Relaxed surfaces of V2GeC (P63/mmc)

Miller indices refer to the conventional cell with roughly a = 3.0 Å, c = 12.0 Å. A slab's termination, or an adsorbate's site, needn't be the most stable one. Unless it was free, the lattice is the bulk crystal's, which may come from another functional.

A (10-10) slab (8 C, 8 Ge and 16 V atoms), relaxed in RPBE:
32
Lattice="3.0235 0 0 0 12.2965 0 0 0 25.9065" pbc="T T F"
Ge 1.512 3.074 7.339
V 0 1.15 8.371
V 0 4.998 8.371
C 1.512 6.169 8.972
C 1.512 12.275 8.972
V 0 7.141 9.936
V 0 11.304 9.936
Ge 0 3.074 9.963
Ge 1.512 9.222 10.521
V 1.512 1.097 10.822
V 1.512 5.051 10.822
C 0 0 11.674
C 0 6.149 11.674
V 1.512 7.245 12.529
V 1.512 11.2 12.529
Ge 1.512 3.074 12.581
Ge 0 9.222 13.326
V 0 1.097 13.377
V 0 5.051 13.377
C 1.512 0 14.233
C 1.512 6.148 14.233
V 0 7.245 15.085
V 0 11.2 15.085
Ge 0 3.074 15.386
Ge 1.512 9.222 15.943
V 1.512 0.993 15.97
V 1.512 5.156 15.97
C 0 0.021 16.934
C 0 6.127 16.934
V 1.512 7.299 17.535
V 1.512 11.146 17.535
Ge 0 9.222 18.567

A (10-10) slab with H added as an adsorbate (16 C, 16 Ge, 1 H and 32 V atoms), relaxed in RPBE with the first 32 atoms held:
65
Lattice="6.047 0 0 0 12.2965 0 0 0 25.9065" pbc="T T F"
Ge 1.512 3.074 6.089
Ge 4.535 3.074 6.089
V 0 1.15 7.121
V 3.023 1.15 7.121
V 0 4.998 7.121
V 3.023 4.998 7.121
C 1.512 6.169 7.722
C 4.535 6.169 7.722
C 1.512 12.275 7.722
C 4.535 12.275 7.722
Ge 0 3.074 8.713
Ge 3.023 3.074 8.713
V 0 7.141 8.686
V 3.023 7.141 8.686
V 0 11.304 8.686
V 3.023 11.304 8.686
Ge 1.512 9.222 9.271
Ge 4.535 9.222 9.271
V 1.512 1.097 9.572
V 4.535 1.097 9.572
V 1.512 5.051 9.572
V 4.535 5.051 9.572
C 0 0 10.424
C 3.023 0 10.424
C 0 6.149 10.424
C 3.023 6.149 10.424
Ge 1.512 3.074 11.331
Ge 4.535 3.074 11.331
V 1.512 7.245 11.279
V 4.535 7.245 11.279
V 1.512 11.2 11.279
V 4.535 11.2 11.279
V 0 1.103 12.128
V 3.023 1.105 12.13
V 0 5.045 12.128
V 3.023 5.043 12.13
Ge 0 9.222 12.067
Ge 3.023 9.222 12.065
C 1.508 0.009 12.981
C 4.539 0.009 12.981
C 1.508 6.139 12.981
C 4.539 6.139 12.981
V 0 7.249 13.821
V 3.023 7.231 13.813
V 0 11.196 13.821
V 3.023 11.214 13.813
Ge 0 3.074 14.176
Ge 3.023 3.074 14.176
Ge 1.526 9.222 14.646
Ge 4.521 9.222 14.646
V 1.512 0.97 14.743
V 4.535 0.97 14.743
V 1.512 5.178 14.743
V 4.535 5.178 14.743
C 0 6.179 15.679
C 3.023 6.165 15.704
C 0 12.265 15.679
C 3.023 12.28 15.704
V 1.513 7.366 16.265
V 4.534 7.366 16.265
V 1.513 11.079 16.265
V 4.534 11.079 16.265
Ge 3.023 9.222 17.332
Ge 0 9.222 17.654
H 0 9.222 19.225

A (10-10) slab with H added as an adsorbate (16 C, 16 Ge, 1 H and 32 V atoms), relaxed in RPBE with the first 32 atoms held:
65
Lattice="6.047 0 0 0 12.2965 0 0 0 25.9065" pbc="T T F"
Ge 1.512 3.074 6.089
Ge 4.535 3.074 6.089
V 0 1.15 7.121
V 3.023 1.15 7.121
V 0 4.998 7.121
V 3.023 4.998 7.121
C 1.512 6.169 7.722
C 4.535 6.169 7.722
C 1.512 12.275 7.722
C 4.535 12.275 7.722
Ge 0 3.074 8.713
Ge 3.023 3.074 8.713
V 0 7.141 8.686
V 3.023 7.141 8.686
V 0 11.304 8.686
V 3.023 11.304 8.686
Ge 1.512 9.222 9.271
Ge 4.535 9.222 9.271
V 1.512 1.097 9.572
V 4.535 1.097 9.572
V 1.512 5.051 9.572
V 4.535 5.051 9.572
C 0 0 10.424
C 3.023 0 10.424
C 0 6.149 10.424
C 3.023 6.149 10.424
Ge 1.512 3.074 11.331
Ge 4.535 3.074 11.331
V 1.512 7.245 11.279
V 4.535 7.245 11.279
V 1.512 11.2 11.279
V 4.535 11.2 11.279
V 3.024 1.095 12.129
V 6.046 1.095 12.129
V 0 5.053 12.128
V 3.023 5.053 12.128
Ge 0 9.222 12.084
Ge 3.023 9.222 12.084
C 1.512 6.151 12.984
C 4.535 6.151 12.984
C 1.512 12.294 12.987
C 4.535 12.289 12.978
V 0 7.245 13.843
V 3.023 7.245 13.843
V 3.028 11.199 13.835
V 6.042 11.199 13.835
Ge 0.001 3.073 14.123
Ge 3.022 3.073 14.123
V 1.512 0.994 14.725
V 4.535 0.998 14.709
V 1.512 5.147 14.715
V 4.535 5.143 14.711
Ge 1.511 9.25 14.736
Ge 4.535 9.227 14.71
C 0.001 0.041 15.682
C 3.022 0.041 15.682
C 0 6.111 15.681
C 3.023 6.111 15.681
V 1.512 7.285 16.279
V 4.535 7.28 16.28
V 4.535 11.171 16.284
V 1.512 11.221 16.409
Ge 3.041 9.219 17.298
Ge 6.029 9.219 17.298
H 1.511 11.866 17.955

A (10-10) slab with N added as an adsorbate (16 C, 16 Ge, 1 N and 32 V atoms), relaxed in RPBE with the first 32 atoms held:
65
Lattice="6.047 0 0 0 12.2965 0 0 0 25.9065" pbc="T T F"
Ge 1.512 3.074 6.089
Ge 4.535 3.074 6.089
V 0 1.15 7.121
V 3.023 1.15 7.121
V 0 4.998 7.121
V 3.023 4.998 7.121
C 1.512 6.169 7.722
C 4.535 6.169 7.722
C 1.512 12.275 7.722
C 4.535 12.275 7.722
Ge 0 3.074 8.713
Ge 3.023 3.074 8.713
V 0 7.141 8.686
V 3.023 7.141 8.686
V 0 11.304 8.686
V 3.023 11.304 8.686
Ge 1.512 9.222 9.271
Ge 4.535 9.222 9.271
V 1.512 1.097 9.572
V 4.535 1.097 9.572
V 1.512 5.051 9.572
V 4.535 5.051 9.572
C 0 0 10.424
C 3.023 0 10.424
C 0 6.149 10.424
C 3.023 6.149 10.424
Ge 1.512 3.074 11.331
Ge 4.535 3.074 11.331
V 1.512 7.245 11.279
V 4.535 7.245 11.279
V 1.512 11.2 11.279
V 4.535 11.2 11.279
V 0 1.091 12.129
V 3.023 1.09 12.135
V 0 5.056 12.129
V 3.023 5.057 12.131
Ge 0 9.22 12.081
Ge 3.023 9.221 12.087
C 1.512 6.159 12.986
C 4.535 6.159 12.986
C 1.512 12.281 12.985
C 4.534 12.281 12.985
V 0 7.258 13.842
V 3.023 7.258 13.842
V 0 11.187 13.839
V 3.023 11.184 13.84
Ge 0 3.067 14.11
Ge 3.023 3.08 14.109
V 1.539 0.995 14.711
V 4.508 0.995 14.711
V 1.508 5.143 14.705
V 4.539 5.143 14.705
Ge 1.501 9.242 14.766
Ge 4.546 9.242 14.766
C 0 0.072 15.573
C 3.023 0.041 15.725
C 0 6.121 15.666
C 3.023 6.104 15.68
V 1.523 7.269 16.294
V 4.524 7.269 16.294
V 1.402 11.184 16.373
V 4.645 11.184 16.373
Ge 3.023 9.157 17.302
Ge 0 8.88 17.689
N 0 10.748 17.658

A (10-10) slab with N added as an adsorbate (16 C, 16 Ge, 1 N and 32 V atoms), relaxed in RPBE with the first 32 atoms held:
65
Lattice="6.047 0 0 0 12.2965 0 0 0 25.9065" pbc="T T F"
Ge 1.512 3.074 6.089
Ge 4.535 3.074 6.089
V 0 1.15 7.121
V 3.023 1.15 7.121
V 0 4.998 7.121
V 3.023 4.998 7.121
C 1.512 6.169 7.722
C 4.535 6.169 7.722
C 1.512 12.275 7.722
C 4.535 12.275 7.722
Ge 0 3.074 8.713
Ge 3.023 3.074 8.713
V 0 7.141 8.686
V 3.023 7.141 8.686
V 0 11.304 8.686
V 3.023 11.304 8.686
Ge 1.512 9.222 9.271
Ge 4.535 9.222 9.271
V 1.512 1.097 9.572
V 4.535 1.097 9.572
V 1.512 5.051 9.572
V 4.535 5.051 9.572
C 0 0 10.424
C 3.023 0 10.424
C 0 6.149 10.424
C 3.023 6.149 10.424
Ge 1.512 3.074 11.331
Ge 4.535 3.074 11.331
V 1.512 7.245 11.279
V 4.535 7.245 11.279
V 1.512 11.2 11.279
V 4.535 11.2 11.279
V 0.008 1.096 12.141
V 3.016 1.096 12.141
V 0.008 5.052 12.141
V 3.016 5.052 12.141
Ge 0.004 9.222 12.086
Ge 3.019 9.222 12.086
C 1.512 0.011 13.005
C 1.512 6.137 13.005
C 4.536 6.16 12.975
C 4.536 12.285 12.975
V 0.011 7.229 13.847
V 3.014 7.229 13.847
V 0.011 11.216 13.847
V 3.014 11.216 13.847
Ge 3.151 3.074 14.016
Ge 5.921 3.074 14.016
V 4.536 0.961 14.712
V 4.536 5.187 14.712
Ge 1.512 9.222 14.72
Ge 4.536 9.222 14.694
V 1.512 1.091 14.78
V 1.512 5.057 14.78
N 1.513 3.074 15.159
C 0.01 0.045 15.699
C 3.015 0.045 15.699
C 0.01 6.103 15.699
C 3.015 6.103 15.699
V 1.512 7.268 16.291
V 4.536 7.293 16.283
V 1.512 11.177 16.291
V 4.536 11.152 16.283
Ge 0.017 9.222 17.302
Ge 3.008 9.222 17.302

A (10-10) slab (16 C, 16 Ge and 32 V atoms), relaxed in RPBE with the first 32 atoms held:
64
Lattice="6.047 0 0 0 12.2965 0 0 0 25.9065" pbc="T T F"
Ge 1.512 3.074 6.089
Ge 4.535 3.074 6.089
V 0 1.15 7.121
V 3.023 1.15 7.121
V 0 4.998 7.121
V 3.023 4.998 7.121
C 1.512 6.169 7.722
C 4.535 6.169 7.722
C 1.512 12.275 7.722
C 4.535 12.275 7.722
Ge 0 3.074 8.713
Ge 3.023 3.074 8.713
V 0 7.141 8.686
V 3.023 7.141 8.686
V 0 11.304 8.686
V 3.023 11.304 8.686
Ge 1.512 9.222 9.271
Ge 4.535 9.222 9.271
V 1.512 1.097 9.572
V 4.535 1.097 9.572
V 1.512 5.051 9.572
V 4.535 5.051 9.572
C 0 0 10.424
C 3.023 0 10.424
C 0 6.149 10.424
C 3.023 6.149 10.424
Ge 1.512 3.074 11.331
Ge 4.535 3.074 11.331
V 1.512 7.245 11.279
V 4.535 7.245 11.279
V 1.512 11.2 11.279
V 4.535 11.2 11.279
V 0 1.098 12.127
V 3.023 1.099 12.127
V 0 5.052 12.129
V 3.023 5.051 12.129
Ge 0 9.223 12.077
Ge 3.023 9.223 12.077
C 1.512 0.002 12.983
C 4.535 0.002 12.983
C 1.512 6.149 12.985
C 4.535 6.149 12.985
V 0 7.247 13.838
V 3.023 7.247 13.837
V 0 11.202 13.838
V 3.023 11.202 13.837
Ge 0 3.078 14.135
Ge 3.023 3.078 14.137
V 1.511 0.999 14.717
V 4.536 0.999 14.717
V 1.511 5.156 14.721
V 4.536 5.156 14.721
Ge 1.512 9.224 14.693
Ge 4.535 9.224 14.693
C 0 0.029 15.684
C 3.023 0.029 15.682
C 0 6.127 15.688
C 3.023 6.128 15.686
V 1.512 7.301 16.286
V 4.535 7.301 16.286
V 1.512 11.153 16.283
V 4.535 11.153 16.283
Ge 0 9.227 17.31
Ge 3.023 9.228 17.312

A (0001) slab (2 C, 2 Ge and 4 V atoms), relaxed in RPBE with the first 4 atoms held:
8
Lattice="3.0235 0 0 -1.5117 2.6184 0 0 0 24.8553" pbc="T T F"
V 0 1.746 6.068
C 0 0 7.054
V 1.512 0.873 8.167
Ge 0 1.746 10.177
V 1.512 0.873 12.173
C 0 0 13.266
V 0 1.746 14.32
Ge 1.512 0.873 16.549

A (0001) slab with H added as an adsorbate (8 C, 8 Ge, 1 H and 16 V atoms), relaxed in RPBE with the first 16 atoms held:
33
Lattice="6.047 0 0 -3.0235 5.2368 0 0 0 24.8553" pbc="T T F"
Ge 1.512 0.873 5.813
Ge 4.535 0.873 5.813
Ge 0 3.491 5.813
Ge 3.023 3.491 5.813
V 0 1.746 8.042
V 3.023 1.746 8.042
V -1.512 4.364 8.042
V 1.512 4.364 8.042
C 0 0 9.104
C 3.023 0 9.104
C -1.512 2.618 9.104
C 1.512 2.618 9.104
V 1.512 0.873 10.177
V 4.535 0.873 10.177
V 0 3.491 10.177
V 3.023 3.491 10.177
Ge 0.007 1.75 12.171
Ge 3.016 1.75 12.171
Ge -1.512 4.364 12.179
Ge 1.512 4.356 12.171
V 4.535 0.873 14.146
V 1.512 0.889 14.189
V 0.014 3.483 14.189
V 3.009 3.483 14.189
C -1.512 2.625 15.269
C 1.512 2.618 15.305
C -3.018 5.234 15.269
C -0.006 5.234 15.269
V -0.037 1.724 16.28
V 3.061 1.724 16.28
V -1.512 4.364 16.275
V 1.512 4.407 16.28
H 4.535 0.873 17.295

A (0001) slab with H added as an adsorbate (8 C, 8 Ge, 1 H and 16 V atoms), relaxed in RPBE with the first 16 atoms held:
33
Lattice="6.047 0 0 -3.0235 5.2368 0 0 0 24.8553" pbc="T T F"
Ge 1.512 0.873 5.813
Ge 4.535 0.873 5.813
Ge 0 3.491 5.813
Ge 3.023 3.491 5.813
V 0 1.746 8.042
V 3.023 1.746 8.042
V -1.512 4.364 8.042
V 1.512 4.364 8.042
C 0 0 9.104
C 3.023 0 9.104
C -1.512 2.618 9.104
C 1.512 2.618 9.104
V 1.512 0.873 10.177
V 4.535 0.873 10.177
V 0 3.491 10.177
V 3.023 3.491 10.177
Ge 3.023 1.746 12.163
Ge 0 1.759 12.174
Ge -1.5 4.357 12.174
Ge 1.5 4.357 12.174
V 1.534 0.886 14.164
V 4.513 0.886 14.164
V 0 3.491 14.215
V 3.023 3.465 14.164
C 0 0 15.159
C -1.502 2.624 15.319
C 1.502 2.624 15.319
C 0 5.226 15.319
V 0 1.659 16.287
V 3.023 1.746 16.271
V -1.587 4.407 16.287
V 1.587 4.407 16.287
H 0 0 17.431

A (0001) slab with N added as an adsorbate (8 C, 8 Ge, 1 N and 16 V atoms), relaxed in RPBE with the first 16 atoms held:
33
Lattice="6.047 0 0 -3.0235 5.2368 0 0 0 24.8553" pbc="T T F"
Ge 1.512 0.873 5.813
Ge 4.535 0.873 5.813
Ge 0 3.491 5.813
Ge 3.023 3.491 5.813
V 0 1.746 8.042
V 3.023 1.746 8.042
V -1.512 4.364 8.042
V 1.512 4.364 8.042
C 0 0 9.104
C 3.023 0 9.104
C -1.512 2.618 9.104
C 1.512 2.618 9.104
V 1.512 0.873 10.177
V 4.535 0.873 10.177
V 0 3.491 10.177
V 3.023 3.491 10.177
Ge -0.004 1.748 12.169
Ge 3.028 1.748 12.169
Ge -1.512 4.359 12.169
Ge 1.512 4.364 12.184
V 1.512 0.873 14.141
V 4.535 0.897 14.185
V -0.021 3.479 14.185
V 3.045 3.479 14.185
C 1.512 2.621 15.243
C 0.003 5.235 15.243
C 3.021 5.235 15.244
C -1.512 2.618 15.328
V 1.512 4.364 16.213
V 0.125 1.673 16.352
V 2.898 1.673 16.352
V -1.512 4.509 16.352
N 1.512 0.873 17.404

A (0001) slab with N added as an adsorbate (8 C, 8 Ge, 1 N and 16 V atoms), relaxed in RPBE with the first 16 atoms held:
33
Lattice="6.047 0 0 -3.0235 5.2368 0 0 0 24.8553" pbc="T T F"
Ge 1.512 0.873 5.813
Ge 4.535 0.873 5.813
Ge 0 3.491 5.813
Ge 3.023 3.491 5.813
V 0 1.746 8.042
V 3.023 1.746 8.042
V -1.512 4.364 8.042
V 1.512 4.364 8.042
C 0 0 9.104
C 3.023 0 9.104
C -1.512 2.618 9.104
C 1.512 2.618 9.104
V 1.512 0.873 10.177
V 4.535 0.873 10.177
V 0 3.491 10.177
V 3.023 3.491 10.177
Ge 3.023 1.746 12.158
Ge 0 1.765 12.182
Ge -1.495 4.355 12.182
Ge 1.495 4.355 12.182
V 1.542 0.89 14.151
V 4.505 0.89 14.151
V 3.023 3.456 14.151
V 0 3.491 14.294
C 0 0 15.047
C -1.508 2.621 15.359
C 1.508 2.621 15.359
C 0 5.232 15.359
V 3.023 1.746 16.249
V 0 1.579 16.328
V -1.656 4.447 16.328
V 1.656 4.447 16.328
N 0 0 17.451
